Relaxed surfaces of CsBi3Hf11 (P-3m1)

Miller indices refer to the conventional cell with roughly a = 6.3 Å, c = 23.1 Å. A slab's termination, or an adsorbate's site, needn't be the most stable one. Unless it was free, the lattice is the bulk crystal's, which may come from another functional.

A (0001) slab (6 Bi, 2 Cs and 22 Hf atoms), relaxed in r2SCAN:
30
Lattice="6.3549 0 0 -3.1774 5.5035 0 0 0 36.8652" pbc="T T F"
Cs 0 3.669 8.235
Bi 0 0 9.641
Bi 3.177 1.834 9.63
Bi 0 3.669 12.018
Hf 1.623 0.937 12.114
Hf 4.732 0.937 12.114
Hf 3.177 3.629 12.114
Hf 0 1.829 14.648
Hf -1.593 4.589 14.648
Hf 1.593 4.589 14.648
Hf 3.177 1.834 14.653
Hf 0 3.669 17.127
Hf 1.583 0.914 17.156
Hf 4.772 0.914 17.156
Hf 3.177 3.676 17.156
Hf 0 1.827 19.71
Hf 3.177 1.834 19.739
Hf -1.595 4.59 19.71
Hf 1.595 4.59 19.71
Hf 1.584 0.915 22.217
Hf 4.771 0.915 22.217
Hf 0 3.669 22.212
Hf 3.177 3.674 22.217
Bi 3.177 1.834 24.848
Hf 0 1.874 24.751
Hf -1.554 4.566 24.751
Hf 1.554 4.566 24.751
Bi 0 0 27.224
Bi 0 3.669 27.235
Cs 3.177 1.834 28.63

A (10-10) slab (12 Bi, 4 Cs and 44 Hf atoms), relaxed in r2SCAN:
60
Lattice="6.3549 0 0 0 23.1949 0 0 0 25.6299" pbc="T T F"
Bi 0 17.716 7.913
Cs 0 21.826 8.099
Hf 0 7.87 8.341
Hf 0 12.77 8.309
Hf 3.177 12.782 8.286
Hf 3.177 17.815 8.316
Bi 0 2.927 8.448
Hf 3.177 7.779 8.402
Hf 1.555 15.288 9.067
Hf 4.8 15.288 9.067
Hf 1.586 10.29 9.234
Hf 4.769 10.29 9.234
Hf 1.54 5.383 9.272
Hf 4.815 5.383 9.272
Bi 3.177 2.827 9.611
Bi 3.177 20.27 9.838
Hf 1.504 17.829 10.829
Hf 4.85 17.829 10.829
Hf 1.596 12.814 10.949
Hf 4.759 12.814 10.949
Hf 1.598 7.798 11.135
Hf 4.757 7.798 11.135
Hf 3.177 15.365 11.719
Bi 0 20.33 11.732
Hf 0 15.289 11.801
Hf 3.177 10.326 11.919
Hf 3.177 5.25 12.05
Hf 0 10.269 11.952
Cs 0 1.426 12.071
Bi 0 5.202 12.064
Hf 0 17.945 13.58
Bi 3.177 17.993 13.566
Cs 3.177 21.769 13.559
Hf 0 12.869 13.711
Hf 3.177 12.926 13.678
Hf 3.177 7.906 13.828
Bi 3.177 2.865 13.898
Hf 0 7.83 13.911
Hf 1.579 15.397 14.495
Hf 4.775 15.397 14.495
Hf 1.581 10.381 14.681
Hf 4.774 10.381 14.681
Hf 1.673 5.365 14.801
Hf 4.682 5.365 14.801
Bi 0 2.925 15.792
Bi 0 20.368 16.018
Hf 1.591 12.905 16.396
Hf 4.764 12.905 16.396
Hf 1.637 17.812 16.358
Hf 4.717 17.812 16.358
Hf 1.622 7.907 16.563
Hf 4.733 7.907 16.563
Hf 0 15.415 17.228
Bi 3.177 20.268 17.182
Hf 0 5.38 17.314
Hf 0 10.413 17.344
Hf 3.177 10.425 17.321
Hf 3.177 15.325 17.289
Cs 3.177 1.368 17.531
Bi 3.177 5.479 17.717

A (21-30) slab (30 Bi, 10 Cs and 110 Hf atoms), relaxed in r2SCAN with the first 60 atoms held:
150
Lattice="16.8135 0 0 0 23.1949 0 0 0 26.7806" pbc="T T F"
Bi 1.201 2.799 11.657
Hf 1.201 7.814 11.657
Hf 9.612 7.814 11.652
Hf 1.201 12.903 11.657
Hf 9.612 12.878 11.652
Hf 9.582 17.918 11.686
Bi 1.201 18.016 11.657
Cs 1.201 21.84 11.657
Hf 2.964 5.277 11.996
Hf 11.422 5.277 12.04
Hf 3.008 10.316 12.005
Hf 11.407 10.316 11.998
Hf 3.009 15.381 12.005
Hf 11.407 15.381 11.997
Bi 4.804 2.799 12.35
Bi 4.804 20.396 12.35
Hf 6.599 7.814 12.696
Hf 15.014 7.814 12.703
Hf 6.599 12.878 12.696
Hf 15.014 12.878 12.703
Hf 6.643 17.918 12.704
Hf 14.999 17.918 12.66
Cs 8.407 1.355 13.044
Bi 8.407 5.179 13.044
Hf 0.025 5.277 13.014
Hf 8.407 10.291 13.044
Hf 16.81 10.316 13.048
Hf 8.407 15.381 13.044
Hf 16.809 15.381 13.049
Bi 8.407 20.396 13.044
Bi 12.01 2.799 13.737
Hf 3.607 7.814 13.732
Hf 12.01 7.814 13.737
Hf 3.607 12.878 13.732
Hf 12.01 12.903 13.737
Bi 12.01 18.016 13.737
Cs 12.01 21.84 13.737
Hf 3.578 17.918 13.766
Hf 5.417 5.277 14.12
Hf 13.773 5.277 14.076
Hf 5.402 10.316 14.078
Hf 13.817 10.316 14.085
Hf 5.402 15.381 14.078
Hf 13.817 15.381 14.085
Bi 15.613 2.799 14.43
Bi 15.613 20.396 14.43
Hf 8.995 17.918 14.741
Hf 0.594 7.814 14.776
Hf 9.009 7.814 14.783
Hf 0.595 12.878 14.776
Hf 9.009 12.878 14.783
Hf 0.638 17.918 14.784
Cs 2.402 1.355 15.124
Bi 2.402 5.179 15.124
Hf 10.834 5.277 15.095
Hf 2.402 10.291 15.124
Hf 10.805 10.316 15.128
Hf 2.402 15.381 15.124
Hf 10.804 15.381 15.129
Bi 2.402 20.396 15.124
Bi 0.102 20.129 8.274
Hf 1.799 7.84 8.722
Hf 10.01 7.976 8.662
Hf 1.719 12.854 8.674
Hf 10.116 12.928 8.71
Hf 1.823 17.612 8.704
Bi 3.198 20.227 8.669
Cs 3.664 1.474 8.82
Hf 10.309 17.699 8.816
Bi 3.721 5.355 8.862
Hf 3.761 15.279 9.04
Hf 11.739 5.663 9.147
Hf 3.711 10.337 9.074
Hf 12.149 10.279 9.053
Hf 12.219 15.331 9.056
Bi 7.138 17.796 9.425
Bi 7.473 2.862 9.541
Cs 7.302 21.66 9.458
Bi 10.582 2.991 9.635
Hf 15.694 7.9 9.634
Hf 7.183 7.972 9.559
Hf 15.634 12.839 9.589
Hf 7.217 12.898 9.646
Hf 15.656 17.636 9.567
Hf 8.856 5.504 9.838
Bi 10.944 20.255 9.938
Hf 0.734 5.352 10.02
Hf 0.644 10.367 9.966
Hf 9.02 10.402 9.97
Hf 0.642 15.293 10.009
Hf 8.942 15.396 10.035
Hf 4.142 17.92 10.544
Hf 4.204 7.792 10.649
Hf 12.613 12.82 10.649
Hf 12.727 17.833 10.625
Bi 14.512 20.293 10.589
Cs 14.163 1.384 10.725
Hf 4.222 12.855 10.683
Bi 14.411 5.218 10.809
Hf 12.652 7.826 10.795
Hf 6.063 5.239 10.868
Hf 5.946 10.313 10.998
Hf 14.379 10.301 11.002
Hf 14.383 15.31 11.003
Hf 5.947 15.395 10.981
Hf 14.469 7.799 15.8
Hf 6.033 7.885 15.777
Hf 6.038 12.894 15.779
Hf 14.47 12.882 15.782
Hf 14.354 17.956 15.913
Hf 7.764 15.369 15.986
Bi 6.005 17.977 15.972
Hf 16.194 10.34 16.098
Hf 7.803 10.375 16.132
Hf 16.213 15.403 16.132
Cs 6.254 21.811 16.055
Bi 5.905 2.902 16.192
Hf 16.274 5.275 16.236
Hf 7.689 5.361 16.156
Hf 11.475 7.799 16.746
Bi 9.472 2.94 16.842
Hf 2.961 7.901 16.772
Hf 2.959 12.828 16.815
Hf 11.396 12.793 16.811
Hf 2.868 17.843 16.761
Hf 11.561 17.691 16.943
Hf 13.2 10.297 17.135
Hf 4.723 15.295 17.147
Bi 9.835 20.204 17.146
Hf 4.76 5.558 17.214
Hf 4.782 10.356 17.192
Hf 13.233 15.223 17.222
Bi 12.944 20.333 17.24
Cs 13.114 1.535 17.323
Bi 13.278 5.399 17.356
Hf 8.677 17.531 17.634
Hf 8.197 7.864 17.725
Hf 16.656 7.916 17.741
Hf 8.267 12.916 17.728
Hf 16.705 12.857 17.707
Bi 16.696 17.84 17.919
Hf 10.107 5.496 17.965
Cs 16.752 21.72 17.96
Bi 0.405 2.967 18.112
Hf 1.78 5.583 18.077
Hf 1.884 10.341 18.106
Hf 10.301 10.267 18.071
Hf 10.406 15.219 18.118
Hf 1.803 15.355 18.059
Bi 3.501 3.066 18.506

A (10-13) slab (18 Bi, 6 Cs and 66 Hf atoms), relaxed in r2SCAN with the first 36 atoms held:
90
Lattice="6.3549 0 0 3.1774 28.471 0 0 0 29.8027" pbc="T T F"
Bi 6.355 18.744 12.531
Bi 3.177 15.741 12.645
Hf 6.355 15.684 12.557
Bi 3.177 28.435 12.674
Hf 3.177 0.021 12.762
Bi 6.355 25.432 12.788
Hf 1.594 5.743 13.414
Hf 4.761 5.743 13.414
Hf 1.594 2.644 13.452
Hf 4.761 2.644 13.452
Hf 3.177 11.467 14.107
Hf 6.355 11.471 14.101
Hf 3.177 8.361 14.155
Hf 6.355 8.385 14.164
Bi 3.177 24.369 14.283
Hf 1.622 14.054 14.846
Hf 4.733 14.054 14.846
Cs 3.177 18.857 14.863
Cs 6.355 22.128 14.94
Hf 4.8 26.93 14.957
Hf 7.91 26.93 14.957
Bi 6.355 16.616 15.52
Hf 6.355 4.129 15.639
Hf 3.177 4.153 15.648
Hf 3.177 1.046 15.696
Hf 6.355 1.043 15.702
Hf 1.594 6.77 16.389
Hf 4.761 6.77 16.389
Hf 1.594 9.869 16.351
Hf 4.761 9.869 16.351
Hf 3.177 12.492 17.04
Bi 3.177 15.552 17.014
Bi 6.355 12.55 17.129
Bi 6.355 25.243 17.157
Hf 3.177 25.301 17.246
Bi 3.177 22.241 17.272
Bi 3.177 3.293 8.107
Bi 6.355 0.211 8.331
Hf 6.355 3.172 8.356
Hf 1.59 8.969 9.024
Hf 4.765 8.969 9.024
Hf 1.537 5.815 9.079
Hf 4.818 5.815 9.079
Hf 6.355 14.69 9.619
Hf 6.355 11.485 9.727
Hf 3.177 14.638 9.681
Bi 6.355 27.663 9.712
Hf 3.177 11.535 9.764
Cs 6.355 21.765 10.198
Hf 4.759 17.107 10.418
Hf 7.951 17.107 10.418
Hf 1.552 1.707 10.496
Hf 4.803 1.707 10.496
Cs 3.177 25.444 10.457
Bi 3.177 19.618 10.843
Hf 3.177 7.357 11.138
Hf 3.177 4.285 11.163
Hf 6.355 4.316 11.189
Hf 6.355 7.455 11.159
Hf 1.59 13.149 11.817
Hf 4.765 13.149 11.817
Hf 1.597 10.019 11.868
Hf 4.758 10.019 11.868
Hf 1.597 2.494 17.934
Hf 4.758 2.494 17.934
Hf 4.768 27.836 17.986
Hf 7.942 27.836 17.986
Hf 6.355 5.059 18.644
Hf 3.177 8.228 18.64
Hf 6.355 8.197 18.614
Hf 3.177 5.156 18.664
Bi 6.355 21.367 18.959
Hf 1.552 10.806 19.307
Hf 4.803 10.806 19.307
Cs 6.355 15.54 19.346
Hf 4.773 23.877 19.385
Hf 7.936 23.877 19.385
Cs 3.177 19.219 19.605
Hf 3.177 0.979 20.039
Hf 6.355 1.028 20.076
Bi 3.177 13.321 20.091
Hf 6.355 26.347 20.122
Hf 3.177 26.295 20.184
Hf 1.537 6.699 20.724
Hf 4.818 6.699 20.724
Hf 1.59 3.544 20.779
Hf 4.765 3.544 20.779
Hf 6.355 9.341 21.447
Bi 6.355 12.302 21.472
Bi 3.177 9.221 21.696

A (10-13) slab (18 Bi, 6 Cs and 66 Hf atoms), relaxed in r2SCAN with the first 60 atoms held:
90
Lattice="6.3549 0 0 3.1774 28.471 0 0 0 34.2863" pbc="T T F"
Bi 3.177 28.435 12.674
Hf 3.177 0.021 12.762
Bi 6.355 25.432 12.788
Hf 1.594 5.743 13.414
Hf 4.761 5.743 13.414
Hf 1.594 2.644 13.452
Hf 4.761 2.644 13.452
Hf 3.177 11.467 14.107
Hf 6.355 11.471 14.101
Hf 3.177 8.361 14.155
Hf 6.355 8.385 14.164
Bi 3.177 24.369 14.283
Hf 1.622 14.054 14.846
Hf 4.733 14.054 14.846
Cs 3.177 18.857 14.863
Cs 6.355 22.128 14.94
Hf 4.8 26.93 14.957
Hf 7.91 26.93 14.957
Bi 6.355 16.616 15.52
Hf 6.355 4.129 15.639
Hf 3.177 4.153 15.648
Hf 3.177 1.046 15.696
Hf 6.355 1.043 15.702
Hf 1.594 6.77 16.389
Hf 4.761 6.77 16.389
Hf 1.594 9.869 16.351
Hf 4.761 9.869 16.351
Hf 3.177 12.492 17.04
Bi 3.177 15.552 17.014
Bi 6.355 12.55 17.129
Bi 6.355 25.243 17.157
Hf 3.177 25.301 17.246
Bi 3.177 22.241 17.272
Hf 1.584 2.552 17.897
Hf 4.771 2.552 17.897
Hf 4.761 27.924 17.935
Hf 7.949 27.924 17.935
Hf 3.177 5.193 18.648
Hf 6.355 5.169 18.638
Hf 3.177 8.279 18.585
Hf 6.355 8.276 18.59
Bi 6.355 21.177 18.766
Hf 1.555 10.863 19.33
Hf 4.8 10.863 19.33
Cs 6.355 15.665 19.347
Cs 3.177 18.936 19.423
Hf 4.733 23.739 19.44
Hf 7.977 23.739 19.44
Bi 3.177 13.424 20.003
Hf 3.177 0.937 20.122
Hf 6.355 0.961 20.132
Hf 3.177 26.326 20.18
Hf 6.355 26.322 20.185
Hf 1.583 6.678 20.835
Hf 4.772 6.678 20.835
Hf 1.584 3.579 20.873
Hf 4.771 3.579 20.873
Hf 6.355 9.301 21.524
Bi 6.355 12.361 21.498
Bi 3.177 9.358 21.613
Bi 3.177 3.297 8.082
Bi 6.355 0.252 8.32
Hf 6.355 3.252 8.395
Hf 1.473 5.843 9.151
Hf 4.882 5.843 9.151
Bi 6.355 27.699 9.677
Cs 3.177 25.379 10.397
Hf 1.546 1.72 10.504
Hf 4.809 1.72 10.504
Hf 3.177 4.279 11.13
Hf 6.355 4.312 11.241
Hf 3.177 7.31 11.221
Hf 6.355 7.44 11.271
Hf 1.691 9.936 11.951
Hf 4.664 9.936 11.951
Hf 4.664 27.856 22.335
Hf 8.046 27.856 22.335
Hf 3.177 1.882 23.016
Hf 3.177 5.01 23.046
Hf 6.355 2.012 23.065
Hf 6.355 5.043 23.156
Hf 1.632 7.601 23.783
Hf 4.723 7.601 23.783
Cs 3.177 12.413 23.89
Bi 6.355 10.094 24.609
Hf 1.705 3.479 25.136
Hf 4.65 3.479 25.136
Hf 3.177 6.07 25.891
Bi 3.177 9.07 25.966
Bi 6.355 6.025 26.205

A (21-31) slab (30 Bi, 10 Cs and 110 Hf atoms), relaxed in r2SCAN with the first 56 atoms held:
150
Lattice="16.8135 0 0 6.0048 23.288 0 0 0 26.7268" pbc="T T F"
Hf 2.964 4.916 11.41
Bi 4.804 2.416 11.542
Hf 11.422 4.912 11.454
Hf 9.612 12.518 11.747
Bi 14.412 20.066 11.732
Hf 18.014 12.542 11.754
Hf 3.008 9.934 11.869
Hf 11.407 9.935 11.862
Cs 8.407 0.916 12.103
Hf 9.582 17.534 12.231
Bi 18.014 17.635 12.21
Hf 6.599 7.38 12.334
Hf 15.014 7.379 12.341
Hf 11.407 14.979 12.314
Hf 19.822 14.979 12.321
Bi 8.407 4.724 12.445
Hf 16.839 4.825 12.424
Cs 18.014 21.443 12.552
Hf 6.599 12.424 12.786
Hf 15.014 12.424 12.793
Bi 12.01 2.293 12.923
Hf 8.407 9.817 12.901
Hf 16.81 9.841 12.908
Bi 21.617 19.942 13.113
Hf 6.643 17.443 13.245
Hf 14.999 17.447 13.201
Hf 3.607 7.288 13.366
Hf 12.01 7.287 13.371
Hf 8.407 14.886 13.356
Hf 16.809 14.886 13.361
Hf 5.417 4.726 13.526
Hf 13.773 4.73 13.482
Bi 15.613 2.231 13.613
Hf 3.607 12.332 13.819
Hf 12.01 12.356 13.825
Bi 8.407 19.881 13.804
Hf 5.402 9.749 13.934
Hf 13.817 9.749 13.941
Cs 2.402 0.73 14.175
Hf 20.391 17.348 14.302
Bi 12.01 17.449 14.282
Hf 9.009 7.194 14.413
Hf 17.408 7.194 14.405
Hf 5.402 14.794 14.386
Hf 13.817 14.793 14.393
Bi 2.402 4.539 14.517
Hf 10.834 4.639 14.496
Cs 12.01 21.257 14.624
Hf 9.009 12.238 14.865
Hf 17.408 12.239 14.858
Bi 6.005 2.107 14.995
Hf 19.215 9.631 14.973
Hf 10.805 9.655 14.98
Bi 15.613 19.757 15.185
Hf 8.995 17.261 15.273
Hf 17.452 17.257 15.316
Bi 3.725 5.213 8.33
Hf 9.995 7.915 8.321
Cs 13.491 21.832 8.269
Hf 18.629 7.773 8.383
Hf 11.725 5.574 8.611
Bi 7.458 2.731 8.763
Hf 10.112 12.832 8.819
Hf 18.526 12.794 8.783
Bi 10.567 2.862 8.864
Hf 12.14 10.162 8.928
Hf 3.714 10.21 8.952
Bi 16.951 20.087 9.075
Hf 7.169 7.824 9.227
Hf 18.615 17.52 9.248
Hf 8.849 5.345 9.279
Hf 15.683 7.755 9.285
Hf 10.285 17.586 9.347
Hf 17.548 5.218 9.447
Hf 20.555 15.148 9.366
Hf 12.202 15.222 9.38
Bi 20.042 20.099 9.381
Hf 15.631 12.669 9.69
Cs 14.115 1.15 9.838
Hf 17.453 10.192 9.826
Hf 7.213 12.723 9.752
Hf 9.011 10.205 9.851
Bi 7.131 17.622 9.965
Bi 14.407 4.973 10.216
Hf 15.652 17.56 10.158
Hf 6.061 4.984 10.276
Hf 4.205 7.539 10.307
Hf 17.411 15.101 10.334
Hf 12.657 7.568 10.444
Hf 8.938 15.171 10.364
Cs 7.215 21.51 10.385
Hf 12.61 12.564 10.74
Bi 10.877 20.047 10.719
Bi 1.168 2.541 10.799
Hf 4.218 12.581 10.78
Hf 5.945 10.021 10.872
Hf 14.378 10.018 10.869
Hf 20.962 17.645 11.083
Hf 12.702 17.577 11.17
Hf 9.634 7.484 11.288
Hf 17.992 7.533 11.298
Hf 14.38 15.03 11.305
Hf 5.939 15.087 11.301
Hf 6.036 7.143 15.422
Hf 14.477 7.086 15.426
Hf 19.238 14.64 15.429
Hf 10.782 14.689 15.438
Hf 16.268 4.528 15.644
Hf 7.715 4.596 15.557
Hf 16.198 9.592 15.947
Hf 6.039 12.155 15.858
Hf 14.472 12.152 15.855
Bi 19.248 19.633 15.928
Bi 9.539 2.126 16.008
Hf 7.807 9.609 15.987
Cs 13.202 0.663 16.342
Hf 7.759 14.605 16.282
Hf 11.479 7.002 16.363
Hf 3.005 7.072 16.393
Hf 16.211 14.635 16.42
Bi 6.009 17.201 16.511
Hf 14.355 17.19 16.451
Hf 4.765 4.613 16.569
Bi 13.285 4.551 16.762
Hf 11.406 11.969 16.876
Hf 19.777 11.981 16.901
Cs 6.302 21.023 16.889
Hf 13.203 9.45 16.975
Hf 4.786 9.504 17.037
Bi 17.188 2.074 17.346
Hf 8.215 6.951 17.347
Hf 19.682 16.956 17.28
Hf 10.131 4.587 17.38
Hf 16.675 7.025 17.361
Hf 4.733 14.418 17.442
Hf 11.567 16.828 17.448
Hf 1.802 4.653 17.479
Hf 13.247 14.35 17.5
Bi 3.466 2.086 17.652
Hf 8.276 12.011 17.799
Hf 16.703 11.963 17.774
Hf 10.305 9.341 17.907
Hf 18.704 9.379 17.944
Bi 9.85 19.311 17.863
Bi 12.958 19.443 17.964
Hf 8.691 16.599 18.116
Hf 18.601 14.4 18.344
Hf 10.422 14.259 18.405
Bi 16.691 16.96 18.397
Cs 6.925 0.341 18.458

A (21-30) slab (30 Bi, 10 Cs and 110 Hf atoms), relaxed in r2SCAN with the first 58 atoms held:
150
Lattice="16.8135 0 0 0 23.1949 0 0 0 26.0971" pbc="T T F"
Hf 4.206 7.814 11.321
Hf 12.604 7.814 11.314
Hf 4.205 12.878 11.321
Hf 12.604 12.878 11.314
Hf 4.191 17.918 11.279
Hf 12.648 17.918 11.322
Hf 6.03 5.277 11.633
Cs 14.412 1.355 11.662
Bi 14.412 5.179 11.662
Hf 6.001 10.316 11.666
Hf 14.412 10.291 11.662
Hf 6.001 15.381 11.667
Hf 14.412 15.381 11.662
Bi 14.412 20.396 11.662
Bi 1.201 2.799 12.355
Hf 1.201 7.814 12.355
Hf 9.612 7.814 12.35
Hf 1.201 12.903 12.355
Hf 9.612 12.878 12.351
Hf 9.582 17.918 12.384
Bi 1.201 18.016 12.355
Cs 1.201 21.84 12.355
Hf 2.964 5.277 12.695
Hf 11.422 5.277 12.738
Hf 3.008 10.316 12.703
Hf 11.407 10.316 12.696
Hf 3.009 15.381 12.703
Hf 11.407 15.381 12.696
Bi 4.804 2.799 13.049
Bi 4.804 20.396 13.049
Hf 6.599 7.814 13.394
Hf 15.014 7.814 13.401
Hf 6.599 12.878 13.394
Hf 15.014 12.878 13.401
Hf 6.643 17.918 13.403
Hf 14.999 17.918 13.359
Cs 8.407 1.355 13.742
Bi 8.407 5.179 13.742
Hf 0.025 5.277 13.713
Hf 8.407 10.291 13.742
Hf 16.81 10.316 13.746
Hf 8.407 15.381 13.742
Hf 16.809 15.381 13.747
Bi 8.407 20.396 13.742
Bi 12.01 2.799 14.435
Hf 3.607 7.814 14.43
Hf 12.01 7.814 14.435
Hf 3.607 12.878 14.431
Hf 12.01 12.903 14.435
Bi 12.01 18.016 14.435
Cs 12.01 21.84 14.435
Hf 3.578 17.918 14.465
Hf 5.417 5.277 14.819
Hf 13.773 5.277 14.775
Hf 5.402 10.316 14.776
Hf 13.817 10.316 14.783
Hf 5.402 15.381 14.776
Hf 13.817 15.381 14.783
Cs 13.509 21.848 8.116
Bi 13.136 17.886 8.164
Bi 13.33 2.964 8.279
Hf 13.07 7.968 8.328
Hf 4.701 12.761 8.332
Hf 4.811 7.901 8.368
Hf 13.138 12.891 8.373
Hf 4.756 17.618 8.367
Bi 16.431 3.007 8.625
Hf 6.628 5.53 8.719
Hf 14.965 5.559 8.699
Hf 15.174 10.283 8.708
Hf 6.768 10.445 8.7
Hf 6.675 15.3 8.699
Hf 15.069 15.3 8.699
Bi 0.293 20.11 8.693
Bi 3.417 20.206 9.2
Cs 3.343 1.51 9.342
Hf 10.199 7.843 9.258
Hf 1.714 7.89 9.326
Hf 1.799 12.845 9.265
Hf 10.22 12.942 9.275
Hf 1.813 17.643 9.29
Hf 10.352 17.937 9.395
Bi 3.575 5.325 9.458
Hf 12.085 5.44 9.527
Hf 12.043 10.395 9.624
Hf 3.64 15.249 9.58
Hf 12.11 15.384 9.597
Hf 3.623 10.292 9.658
Bi 7.25 2.939 9.943
Bi 7.228 17.993 10.143
Hf 15.561 17.928 10.214
Cs 7.169 21.863 10.232
Hf 7.251 7.908 10.28
Hf 15.626 12.827 10.323
Hf 15.667 7.834 10.397
Hf 7.236 12.915 10.363
Bi 10.827 2.879 10.552
Hf 0.586 5.232 10.585
Hf 8.977 5.356 10.608
Hf 8.992 10.392 10.639
Hf 0.557 10.342 10.659
Hf 0.499 15.355 10.685
Hf 8.985 15.42 10.69
Bi 10.781 20.389 10.885
Bi 15.64 2.806 15.212
Hf 0.622 7.775 15.407
Hf 9.109 7.84 15.413
Hf 9.051 12.853 15.438
Hf 0.616 12.803 15.458
Hf 0.631 17.839 15.489
Hf 9.022 17.963 15.512
Bi 15.594 20.316 15.545
Hf 2.371 10.28 15.734
Hf 10.754 15.361 15.7
Hf 10.795 10.368 15.774
Hf 2.356 15.286 15.817
Cs 2.439 1.332 15.865
Hf 10.86 5.267 15.883
Bi 2.38 5.201 15.954
Bi 2.358 20.255 16.154
Hf 5.984 12.903 16.44
Hf 14.311 7.811 16.5
Hf 5.968 7.946 16.517
Hf 14.378 12.8 16.473
Hf 14.337 17.755 16.57
Bi 6.033 17.87 16.639
Hf 16.069 5.258 16.702
Hf 7.795 5.551 16.808
Hf 7.808 10.349 16.832
Hf 16.201 10.253 16.822
Hf 7.894 15.305 16.771
Hf 16.222 15.352 16.839
Cs 6.265 21.685 16.755
Bi 6.191 2.989 16.897
Bi 9.315 3.085 17.404
Hf 2.933 7.895 17.398
Hf 11.352 7.895 17.398
Hf 2.84 12.75 17.397
Hf 11.247 12.912 17.389
Hf 11.456 17.636 17.398
Hf 2.98 17.665 17.378
Bi 9.991 20.187 17.472
Hf 4.852 5.577 17.73
Hf 13.283 10.304 17.724
Hf 4.797 15.293 17.729
Hf 4.907 10.434 17.765
Hf 13.351 15.227 17.77
Bi 13.091 20.23 17.819
Bi 13.285 5.308 17.933
Cs 12.912 1.347 17.981

A (21-31) slab (30 Bi, 10 Cs and 110 Hf atoms), relaxed in r2SCAN with the first 57 atoms held:
150
Lattice="16.8135 0 0 6.0048 23.288 0 0 0 26.632" pbc="T T F"
Hf 6.005 7.101 11.422
Hf 14.416 7.102 11.417
Hf 10.804 14.7 11.413
Hf 19.215 14.701 11.408
Hf 7.768 4.544 11.534
Hf 16.226 4.541 11.577
Bi 9.608 2.045 11.665
Hf 14.415 12.146 11.87
Hf 6.005 12.171 11.877
Bi 19.215 19.695 11.856
Hf 7.812 9.563 11.992
Hf 16.211 9.563 11.986
Cs 13.211 0.544 12.227
Bi 6.005 17.263 12.334
Hf 7.813 14.607 12.445
Hf 16.211 14.608 12.437
Hf 14.386 17.162 12.354
Hf 4.829 4.454 12.548
Hf 3.005 7.008 12.464
Hf 11.403 7.009 12.457
Bi 13.211 4.353 12.568
Cs 6.005 21.071 12.675
Hf 11.403 12.053 12.909
Hf 19.818 12.052 12.916
Bi 16.813 1.921 13.046
Hf 13.211 9.445 13.025
Hf 4.8 9.47 13.032
Bi 9.608 19.571 13.237
Hf 19.803 17.075 13.324
Hf 11.447 17.071 13.368
Hf 8.411 6.916 13.489
Hf 16.813 6.915 13.494
Hf 4.8 14.514 13.484
Hf 13.211 14.515 13.479
Hf 1.763 4.359 13.606
Hf 10.221 4.355 13.649
Bi 3.603 1.859 13.737
Hf 8.411 11.96 13.942
Hf 16.813 11.985 13.949
Bi 13.211 19.509 13.927
Hf 10.206 9.378 14.057
Hf 18.621 9.377 14.064
Cs 7.206 0.358 14.298
Hf 8.381 16.976 14.426
Bi 16.813 17.077 14.405
Hf 5.398 6.823 14.529
Hf 13.813 6.822 14.536
Hf 10.206 14.422 14.509
Hf 18.621 14.421 14.517
Bi 7.206 4.167 14.64
Hf 15.638 4.268 14.62
Cs 16.813 20.886 14.747
Hf 5.398 11.867 14.981
Hf 13.813 11.866 14.988
Bi 10.809 1.735 15.118
Hf 7.206 9.259 15.097
Hf 15.609 9.284 15.103
Bi 17.988 17.238 8.024
Cs 18.32 21.249 8.329
Hf 9.629 17.13 8.402
Bi 8.528 4.815 8.457
Hf 6.608 7.408 8.501
Hf 14.808 7.538 8.45
Hf 11.53 14.952 8.478
Hf 20.146 15.094 8.516
Hf 16.532 5.181 8.73
Bi 12.264 2.356 8.879
Hf 6.348 12.448 8.854
Hf 14.844 12.464 8.892
Bi 5.178 19.622 8.862
Bi 15.37 2.478 8.993
Hf 16.958 9.791 9.046
Hf 8.509 9.838 9.071
Hf 8.525 14.632 9.338
Hf 6.658 17.067 9.272
Bi 8.259 19.64 9.346
Hf 13.654 4.968 9.406
Hf 3.678 7.38 9.413
Hf 11.984 7.467 9.35
Hf 17.013 14.774 9.424
Hf 15.191 17.286 9.374
Hf 5.543 4.824 9.554
Hf 3.577 12.306 9.844
Hf 12.004 12.366 9.91
Cs 2.126 0.825 9.965
Hf 5.443 9.798 9.962
Hf 13.84 9.828 9.989
Bi 12.054 17.449 10.179
Bi 2.401 4.605 10.335
Hf 20.437 17.406 10.26
Hf 10.864 4.603 10.395
Hf 9.002 7.161 10.421
Hf 5.316 14.748 10.527
Hf 13.774 14.802 10.463
Hf 17.446 7.189 10.56
Cs 12.046 21.261 10.554
Bi 5.971 2.165 10.92
Hf 8.989 12.181 10.895
Hf 17.376 12.169 10.865
Bi 15.663 19.682 10.931
Hf 10.734 9.627 11.008
Hf 19.166 9.622 11.004
Hf 8.988 17.204 11.288
Hf 17.486 17.202 11.277
Hf 5.47 16.848 15.437
Hf 13.874 16.968 15.449
Hf 15.617 14.312 15.468
Hf 2.44 6.709 15.557
Hf 10.819 6.762 15.554
Hf 7.205 14.27 15.581
Hf 12.508 4.224 15.668
Bi 20.419 19.301 15.731
Hf 4.237 4.156 15.757
Hf 4.159 9.193 16.046
Hf 10.849 11.811 15.98
Hf 19.269 11.755 15.991
Bi 14.307 1.749 16.145
Hf 12.583 9.205 16.07
Bi 7.186 19.18 16.294
Cs 1.176 0.312 16.478
Hf 7.796 6.718 16.535
Hf 16.248 6.666 16.512
Hf 12.692 14.225 16.494
Hf 19.137 16.666 16.481
Hf 4.254 14.26 16.559
Bi 10.86 16.781 16.563
Hf 9.549 4.244 16.696
Bi 1.242 4.192 16.889
Hf 7.712 11.651 17.028
Hf 16.104 11.724 17.031
Cs 11.087 20.607 17.016
Hf 9.567 9.209 17.138
Hf 17.968 9.191 17.089
Hf 7.803 16.49 17.329
Hf 16.274 16.455 17.342
Bi 5.163 1.7 17.448
Hf 14.92 4.213 17.5
Hf 4.648 6.632 17.483
Hf 13.019 6.565 17.464
Hf 18.259 14.043 17.528
Hf 9.741 14.123 17.493
Hf 6.584 4.289 17.588
Bi 14.834 19.014 17.613
Bi 8.246 1.724 17.789
Hf 4.667 11.422 17.885
Hf 13.055 11.465 17.886
Hf 6.667 9.058 18.031
Hf 15.086 9.069 18.003
Bi 17.92 18.998 17.983
Cs 17.635 23.098 18.527
